Relaxed structures: R-3m KNdS2(10-14) on P42/mnm SnO2(101)

3 cells of KNdS2(10-14) on 4 of SnO2(101), with [12-3-1] along [010]; the film is strained by +2.8% and −3.1% in the plane and +0.4% along its normal. The learned potential PET-MAD placed the film on the substrate, for up to three pairs of terminations. DFT then relaxed up to 6 Å on each side of the interface, with the rest of the substrate held and the rest of the film rigid, and the same atoms of each slab alone.

The interface (18 K, 18 Nd, 112 O, 36 S and 56 Sn atoms), relaxed in r2SCAN+rVV10:
240
Lattice="-9.5039 0 0 -4.7519 -11.4633 0 0 0 50.4" pbc="T T F"
O -13.379 -10.475 7.471
O -8.627 -10.475 7.471
O -8.009 -7.612 7.469
O -3.257 -7.612 7.469
O -8.627 -4.743 7.471
O -3.876 -4.743 7.471
O -8.009 -1.88 7.469
O -3.257 -1.88 7.469
Sn -12.061 -9.236 8.343
Sn -7.309 -9.236 8.343
Sn -9.322 -6.371 8.343
Sn -4.57 -6.371 8.343
Sn -7.309 -3.505 8.343
Sn -2.557 -3.505 8.343
Sn -9.322 -0.64 8.343
Sn -4.57 -0.64 8.343
O -10.97 -10.95 9.041
O -6.218 -10.95 9.041
O -10.415 -8.085 9.043
O -5.663 -8.085 9.043
O -10.97 -5.218 9.041
O -6.218 -5.218 9.041
O -10.415 -2.353 9.043
O -5.663 -2.353 9.043
O -12.801 -9.436 10.224
O -8.049 -9.436 10.224
O -8.584 -6.572 10.225
O -3.832 -6.572 10.225
O -8.049 -3.705 10.224
O -3.297 -3.705 10.224
O -8.584 -0.84 10.225
O -3.832 -0.84 10.225
Sn -11.848 -11.106 10.95
Sn -7.097 -11.106 10.95
Sn -9.536 -8.242 10.951
Sn -4.784 -8.242 10.951
Sn -7.097 -5.375 10.95
Sn -2.345 -5.375 10.95
Sn -9.536 -2.51 10.951
Sn -4.784 -2.51 10.951
O -10.431 -9.895 11.771
O -5.679 -9.895 11.771
O -10.956 -7.03 11.769
O -6.204 -7.03 11.769
O -10.431 -4.164 11.771
O -5.679 -4.164 11.771
O -6.204 -1.299 11.769
O -1.452 -1.299 11.769
O -12.803 -11.231 12.798
O -8.052 -11.231 12.798
O -8.58 -8.365 12.798
O -3.828 -8.365 12.798
O -8.052 -5.5 12.798
O -3.3 -5.5 12.798
O -8.58 -2.634 12.798
O -3.828 -2.634 12.798
Sn -9.504 -10.027 13.61
Sn -4.752 -10.027 13.61
Sn -11.88 -7.161 13.61
Sn -7.128 -7.161 13.61
Sn -9.504 -4.295 13.61
Sn -4.752 -4.295 13.61
Sn -7.128 -1.43 13.61
Sn -2.376 -1.43 13.61
O -10.956 -8.823 14.423
O -6.204 -8.823 14.423
O -10.427 -5.957 14.423
O -5.675 -5.957 14.423
O -6.204 -3.091 14.423
O -1.452 -3.091 14.423
O -5.676 -0.226 14.423
O -0.924 -0.226 14.423
O -13.332 -10.157 15.455
O -8.58 -10.157 15.455
O -8.052 -7.292 15.455
O -3.299 -7.292 15.455
O -8.58 -4.426 15.455
O -3.828 -4.426 15.455
O -8.052 -1.56 15.455
O -3.299 -1.56 15.455
Sn -11.88 -8.953 16.267
Sn -7.128 -8.953 16.267
Sn -9.504 -6.087 16.267
Sn -4.752 -6.087 16.267
Sn -7.128 -3.222 16.267
Sn -2.376 -3.222 16.267
Sn -9.504 -0.356 16.267
Sn -4.752 -0.356 16.267
O -10.956 -10.615 17.08
O -6.204 -10.615 17.08
O -10.427 -7.749 17.08
O -5.675 -7.749 17.08
O -10.956 -4.883 17.08
O -6.204 -4.883 17.08
O -5.675 -2.017 17.08
O -0.923 -2.017 17.08
O -12.803 -9.084 18.112
O -8.052 -9.084 18.112
O -8.58 -6.218 18.112
O -3.828 -6.218 18.112
O -8.052 -3.352 18.112
O -3.3 -3.352 18.112
O -8.58 -0.486 18.112
O -3.828 -0.486 18.112
Sn -11.88 -10.745 18.924
Sn -7.128 -10.745 18.924
Sn -9.504 -7.879 18.924
Sn -4.752 -7.879 18.924
Sn -7.128 -5.014 18.924
Sn -2.376 -5.014 18.924
Sn -9.504 -2.148 18.924
Sn -4.752 -2.148 18.924
O -10.427 -9.541 19.737
O -5.675 -9.541 19.737
O -10.956 -6.675 19.737
O -6.204 -6.675 19.737
O -10.427 -3.809 19.737
O -5.676 -3.809 19.737
O -6.204 -0.944 19.737
O -1.452 -0.944 19.737
O -3.815 -8.021 20.743
O -12.762 -10.87 20.767
O -8.066 -10.879 20.765
O -8.573 -8.018 20.767
O -3.337 -5.158 20.781
O -8.047 -5.142 20.756
O -3.841 -2.299 20.792
O -8.566 -2.238 20.768
Sn -4.705 -9.681 21.533
Sn -9.47 -3.909 21.542
Sn -9.514 -9.661 21.604
Sn -11.954 -6.817 21.622
Sn -7.122 -6.786 21.565
Sn -4.725 -3.959 21.648
Sn -2.416 -1.091 21.577
Sn -7.072 -1.041 21.572
O -5.692 -11.326 22.277
O -6.142 -8.447 22.281
O -10.479 -5.575 22.256
O -6.218 -2.746 22.312
O -10.333 -11.366 22.403
O -10.986 -8.457 22.423
O -1.441 -2.758 22.355
O -5.74 -5.539 22.498
O -13.332 -9.873 23.393
O -8.503 -9.826 23.444
O -8.105 -7.039 23.351
O -8.594 -4.095 23.399
O -7.996 -1.155 23.442
O -3.434 -6.935 23.508
O -3.132 -1.209 23.525
O -3.827 -4.051 23.631
Sn -9.583 -5.873 24.002
Sn -6.943 -8.741 24.089
Sn -7.069 -2.823 24.142
Sn -0.132 -0.064 24.097
Sn -11.919 -8.649 24.3
Sn -2.119 -2.955 24.272
Sn -4.668 -0.047 24.317
Sn -5.017 -5.717 24.459
O -5.484 -1.785 24.916
O -10.839 -10.238 25.003
O -10.565 -7.27 25.009
O -10.208 -1.716 25.021
O -6.074 -10.251 25.078
O -6.056 -7.325 25.087
O -10.763 -4.634 25.073
O -6.478 -4.317 25.231
S -12.931 -8.653 26.591
S -3.665 0.001 26.75
Nd -11.542 -6.104 26.907
S -4.703 -5.473 26.977
Nd -4.848 -2.614 27.048
K -8.328 -4.318 27.257
Nd -10.787 -10.189 27.365
K -6.34 -8.326 27.409
S -7.281 -1.306 27.427
K -0.707 -0.509 27.355
S -2.038 -3.26 27.469
S -9.251 -7.544 27.648
S -2.657 -6.252 29.928
S -4.439 -2.424 30.064
S -10.673 -10.076 30.218
K -5.672 -5.506 30.241
Nd -1.841 -3.56 30.238
Nd -9.639 -7.366 30.325
Nd -8.169 -11.265 30.43
K -4.08 -9.257 30.354
K -7.365 -1.64 30.421
S -7.046 -8.611 30.529
S -8.687 -4.64 30.489
S -0.835 -0.826 30.508
S -8.119 -11.239 33.167
S -9.704 -7.418 33.167
S -1.784 -3.597 33.167
K -11.052 -10.367 33.342
Nd -7.092 -8.459 33.342
K -3.132 -6.546 33.342
Nd -8.676 -4.638 33.342
K -4.716 -2.725 33.342
Nd -0.756 -0.817 33.342
S -4.477 -9.493 33.518
S -6.061 -5.672 33.518
S -7.645 -1.851 33.518
S -7.106 -8.457 36.194
S -8.69 -4.636 36.194
S -0.77 -0.815 36.194
K -8.454 -11.407 36.37
Nd -4.494 -9.498 36.37
K -10.038 -7.585 36.37
Nd -6.078 -5.677 36.37
K -2.119 -3.764 36.37
Nd -7.662 -1.856 36.37
S -11.383 -10.532 36.546
S -3.463 -6.711 36.546
S -5.047 -2.89 36.546
S -4.429 -9.419 39.294
S -6.013 -5.598 39.294
S -7.596 -1.777 39.294
Nd -11.338 -10.53 39.467
K -7.35 -8.614 39.45
Nd -3.418 -6.709 39.467
K -8.934 -4.793 39.45
Nd -5.002 -2.888 39.467
K -1.014 -0.971 39.45
S -10.283 -7.797 39.571
S -2.363 -3.975 39.571
S -3.947 -0.154 39.571
S -11.192 -10.442 42.344
S -3.272 -6.621 42.344
S -4.856 -2.8 42.344
Nd -10.131 -7.71 42.383
Nd -2.211 -3.889 42.383
Nd -3.795 -0.068 42.383
K -4.682 -9.674 42.574
S -7.637 -8.881 42.638
K -6.266 -5.852 42.574
S -9.221 -5.06 42.638
K -7.85 -2.031 42.574
S -1.301 -1.239 42.638

The strained slab of R-3m KNdS2(10-14) alone (18 K, 18 Nd and 36 S atoms), relaxed in r2SCAN+rVV10:
72
Lattice="-9.5039 0 0 -4.7519 -11.4633 0 0 0 28.8" pbc="T T F"
S -13.128 -9.047 6.706
K -6.625 -8.289 6.706
S -5.208 -5.225 6.706
K -8.208 -4.468 6.709
S -6.792 -1.405 6.707
K -0.287 -0.647 6.707
S -8.047 -11.344 7
Nd -10.663 -10.237 7.031
S -9.632 -7.523 7
Nd -2.743 -6.416 7.031
S -1.711 -3.702 7
Nd -4.327 -2.595 7.03
Nd -7.901 -11.249 9.841
S -10.515 -10.142 9.759
Nd -9.485 -7.428 9.841
S -12.099 -6.321 9.759
Nd -1.565 -3.607 9.841
S -4.179 -2.5 9.759
K -3.988 -9.358 9.86
K -5.572 -5.536 9.86
K -7.155 -1.715 9.861
S -6.927 -8.559 10.016
S -8.511 -4.738 10.016
S -0.591 -0.917 10.016
S -7.907 -11.27 12.709
S -9.491 -7.449 12.709
S -1.571 -3.627 12.709
K -10.84 -10.398 12.884
Nd -6.88 -8.489 12.884
K -2.92 -6.577 12.884
Nd -8.464 -4.668 12.884
K -4.504 -2.756 12.884
Nd -0.544 -0.847 12.884
S -4.264 -9.523 13.06
S -5.848 -5.702 13.06
S -7.433 -1.881 13.06
S -6.893 -8.488 15.736
S -8.477 -4.667 15.736
S -0.557 -0.846 15.736
K -8.242 -11.437 15.912
Nd -4.282 -9.529 15.912
K -9.826 -7.616 15.912
Nd -5.866 -5.708 15.912
K -1.906 -3.795 15.912
Nd -7.45 -1.886 15.912
S -11.171 -10.563 16.088
S -3.251 -6.742 16.088
S -4.835 -2.921 16.088
S -4.216 -9.45 18.836
S -5.8 -5.629 18.836
S -7.384 -1.808 18.836
Nd -11.126 -10.56 19.009
K -7.137 -8.644 18.992
Nd -3.206 -6.739 19.009
K -8.721 -4.823 18.992
Nd -4.79 -2.918 19.009
K -0.801 -1.002 18.992
S -10.07 -7.827 19.113
S -2.151 -4.006 19.113
S -3.734 -0.185 19.113
S -10.979 -10.473 21.886
Nd -9.919 -7.741 21.925
S -3.06 -6.652 21.886
Nd -1.999 -3.92 21.925
S -4.644 -2.831 21.886
Nd -3.583 -0.099 21.925
K -4.469 -9.704 22.116
K -6.053 -5.883 22.116
K -7.638 -2.062 22.116
S -7.425 -8.912 22.18
S -9.008 -5.09 22.18
S -1.089 -1.269 22.18
